Relaxed point defects in YScTe2Cu2Se2 (P3m1)

Each is one defect in a periodic cell, named by the atoms that it adds and removes. Nearby atoms may have rearranged, and its site needn't be the most stable one. Unless it was free, the lattice is the bulk crystal's, which may come from another functional.

One interstitial H atom (Cu14HSc7Se14Te14Y7, charge +1), loosely relaxed in r2SCAN:
57
Lattice="-8.3821 -7.2592 0 -10.4777 3.6296 0 0 0 -13.0393" pbc="T T T"
Y -4.184 0.005 -13.018
Te -12.567 -4.844 -11.054
Te -10.483 -1.222 -11.059
Te -6.304 -1.2 -11.053
Te -2.111 -1.234 -11.059
Te -8.443 -4.828 -11.033
Cu -16.768 -2.422 -10.983
Te -14.627 -1.188 -11.033
Te -8.396 2.355 -11.04
Cu -10.504 -6.095 -10.202
Cu -12.561 -2.442 -10.204
Cu -8.377 -2.405 -10.209
Cu -4.227 -2.393 -10.201
Cu -10.518 1.194 -10.208
Cu -6.263 1.22 -10.208
H -16.769 -2.433 -9.109
Se -10.474 -6.043 -7.798
Se -12.536 -2.428 -7.799
Se -8.357 -2.383 -7.802
Se -4.175 -2.403 -7.797
Se -10.491 1.215 -7.804
Se -6.267 1.217 -7.8
Se -16.748 -2.413 -7.588
Sc -4.181 0.012 -6.556
Sc -14.501 -3.708 -6.456
Sc -10.423 -3.609 -6.535
Sc -6.265 -3.456 -6.459
Sc -12.56 -0.027 -6.534
Sc -8.398 0.035 -6.535
Sc -0.142 -0.078 -6.449
Te -12.53 -4.881 -4.669
Te -8.378 -4.849 -4.721
Te -2.144 -1.257 -4.668
Te -14.679 -1.232 -4.717
Te -10.485 -1.222 -4.706
Te -6.302 -1.167 -4.67
Te -8.392 2.423 -4.72
Cu -12.588 -2.44 -3.856
Cu -10.474 1.212 -3.858
Cu -10.413 -6.097 -3.822
Cu -4.266 -2.464 -3.817
Cu -16.773 -2.421 -3.821
Cu -8.38 -2.438 -3.849
Cu -6.295 1.269 -3.82
Se -10.478 -6.043 -1.426
Se -16.754 -2.408 -1.415
Se -12.571 -2.406 -1.446
Se -8.377 -2.425 -1.442
Se -4.182 -2.41 -1.424
Se -10.458 1.215 -1.449
Se -6.274 1.213 -1.424
Y -14.639 -3.636 -0.009
Y -10.485 -3.614 -0.015
Y -6.282 -3.594 -0.002
Y -12.548 0.011 -0.018
Y -8.376 -0.009 -0.019
Y -0.015 -0.007 -0.019

One interstitial H atom (Cu14HSc7Se14Te14Y7, charge -1), loosely relaxed in r2SCAN:
57
Lattice="-8.3821 -7.2592 0 -10.4777 3.6296 0 0 0 -13.0393" pbc="T T T"
Y -14.677 -3.6 -13.011
Y -10.485 -3.623 -12.98
Y -12.573 0.011 -13.029
Y -8.406 0.05 -13.012
Te -12.604 -4.852 -11.058
Te -8.338 -4.871 -11.141
Te -10.504 -1.197 -11.061
Te -6.333 -1.242 -11.112
Te -2.124 -1.184 -11.097
Te -14.769 -1.136 -11.127
Te -8.472 2.484 -11.106
Cu -10.447 -6.001 -10.272
Cu -8.427 -2.47 -10.252
Cu -12.67 -2.384 -10.285
Cu -6.375 1.196 -10.313
Cu -4.207 -2.357 -10.211
Cu -10.519 1.216 -10.212
Cu -15.664 -3.02 -9.644
H -14.562 -3.708 -8.788
Se -12.425 -2.283 -7.856
Se -6.318 1.013 -7.868
Se -10.503 -6.016 -7.84
Se -8.399 -2.396 -7.831
Se -4.207 -2.393 -7.815
Se -16.997 -2.261 -7.826
Se -10.492 1.259 -7.816
Sc -14.728 -3.607 -6.954
Sc -4.192 0.029 -6.55
Sc -8.429 -7.228 -6.517
Sc -10.478 -3.59 -6.547
Sc -6.306 -3.574 -6.502
Sc -12.585 0.04 -6.549
Sc -8.411 -0.001 -6.542
Te -12.684 -4.785 -4.821
Te -14.701 -1.27 -4.802
Te -8.37 2.448 -4.803
Te -8.457 -4.835 -4.679
Te -10.529 -1.178 -4.695
Te -6.321 -1.199 -4.68
Te -2.147 -1.202 -4.697
Cu -10.624 -6.008 -3.911
Cu -4.24 -2.501 -3.893
Cu -16.828 -2.401 -3.87
Cu -8.431 -2.398 -3.863
Cu -10.46 1.283 -3.883
Cu -12.596 -2.399 -3.806
Cu -6.321 1.218 -3.817
Se -10.559 -5.999 -1.473
Se -16.757 -2.42 -1.473
Se -4.181 -2.406 -1.463
Se -10.49 1.232 -1.453
Se -12.586 -2.407 -1.411
Se -8.46 -2.357 -1.449
Se -6.31 1.249 -1.421
Y -8.436 -7.205 -0.092
Y -6.349 -3.599 -0.114
Y -4.231 0.008 -0.003
